Relaxed structures: Fm-3m PbF2(111) on R-3m RbHoS2(0001)

2 cells of PbF2(111) on 2 of RbHoS2(0001), with [10-1] along [11-20]; the film is strained by −3.5% and −3.5% in the plane and +4.2% along its normal. The learned potential PET-MAD placed the film on the substrate, for up to three pairs of terminations. DFT then relaxed up to 6 Å on each side of the interface, with the rest of the substrate held and the rest of the film rigid, and the same atoms of each slab alone.

The interface (24 F, 6 Ho, 12 Pb, 6 Rb and 12 S atoms), relaxed in r2SCAN+rVV10:
60
Lattice="-2.0112 3.4836 0 -6.0337 -3.4836 0 0 0 57.6" pbc="T T F"
Rb -4.047 -0.014 6.826
S -6.033 -1.158 8.905
S -2.02 -1.164 8.882
Ho -4.045 -2.333 10.389
Ho -2.001 1.166 10.351
S -4.012 0.009 11.864
S -0.016 -0.006 11.863
Rb -6.034 -1.161 14.177
Rb -2.011 -1.161 14.177
S -4.022 -2.322 16.515
S -2.011 1.161 16.515
Ho -4.022 0 17.98
Ho 0 0 17.98
S -6.034 -1.161 19.444
S -2.011 -1.161 19.444
Rb -4.022 -2.322 21.782
Rb -2.011 1.161 21.782
S -4.033 -0.006 24.143
S -0.004 -0.002 24.132
Ho -6.064 -1.179 25.613
Ho -2 -1.155 25.604
S -4.039 -2.332 27.055
S -2.014 1.159 27.088
Rb -4.062 -0.024 29.085
F -4.024 2.314 31.213
F -5.889 -1.085 31.366
Pb -1.903 1.216 32.001
Pb -5.955 1.199 32.24
F -8.029 0.002 33.064
F -3.88 0.075 33.127
F -5.955 1.198 34.702
F -1.91 1.212 34.662
Pb -7.975 0.033 35.638
Pb -3.918 0.053 35.658
F -5.945 -1.118 36.59
F -3.934 2.366 36.59
F -7.958 0.044 38.259
F -3.935 0.044 38.259
Pb -5.945 -1.119 39.2
Pb -3.933 2.365 39.2
F -5.945 1.205 40.135
F -1.923 1.205 40.135
F -5.947 -1.117 41.805
F -3.935 2.366 41.805
Pb -5.945 1.204 42.746
Pb -1.922 1.204 42.746
F -7.957 0.043 43.681
F -3.934 0.043 43.681
F -5.947 1.205 45.35
F -1.924 1.205 45.35
Pb -7.956 0.044 46.31
Pb -3.934 0.044 46.31
F -5.949 -1.12 47.287
F -3.937 2.364 47.287
F -7.958 0.047 48.848
F -3.936 0.047 48.848
Pb -5.947 -1.114 49.848
Pb -3.936 2.37 49.848
F -3.945 -2.275 50.683
F -1.933 1.209 50.683

The strained slab of Fm-3m PbF2(111) alone (24 F and 12 Pb atoms), relaxed in r2SCAN+rVV10:
36
Lattice="-2.0112 3.4836 0 -6.0337 -3.4836 0 0 0 33.6" pbc="T T F"
F -5.957 -1.127 7.129
F -3.944 2.357 7.129
Pb -5.958 1.196 7.958
Pb -1.934 1.196 7.96
F -7.968 0.037 8.942
F -3.944 0.038 8.942
F -5.955 1.199 10.481
F -1.933 1.196 10.481
Pb -7.967 0.035 11.468
Pb -3.946 0.036 11.469
F -5.956 -1.126 12.412
F -3.945 2.358 12.412
F -7.968 0.036 14.082
F -3.946 0.036 14.082
Pb -5.955 -1.127 15.023
Pb -3.944 2.356 15.023
F -5.956 1.196 15.958
F -1.933 1.196 15.958
F -5.957 -1.126 17.627
F -3.946 2.358 17.627
Pb -5.955 1.195 18.569
Pb -1.933 1.195 18.569
F -7.967 0.035 19.504
F -3.945 0.035 19.504
F -5.957 1.197 21.173
F -1.935 1.197 21.173
Pb -7.967 0.036 22.133
Pb -3.944 0.036 22.133
F -5.959 -1.128 23.11
F -3.948 2.356 23.11
F -7.969 0.039 24.671
F -3.946 0.039 24.671
Pb -5.957 -1.122 25.671
Pb -3.946 2.361 25.671
F -3.955 -2.283 26.506
F -1.944 1.2 26.506
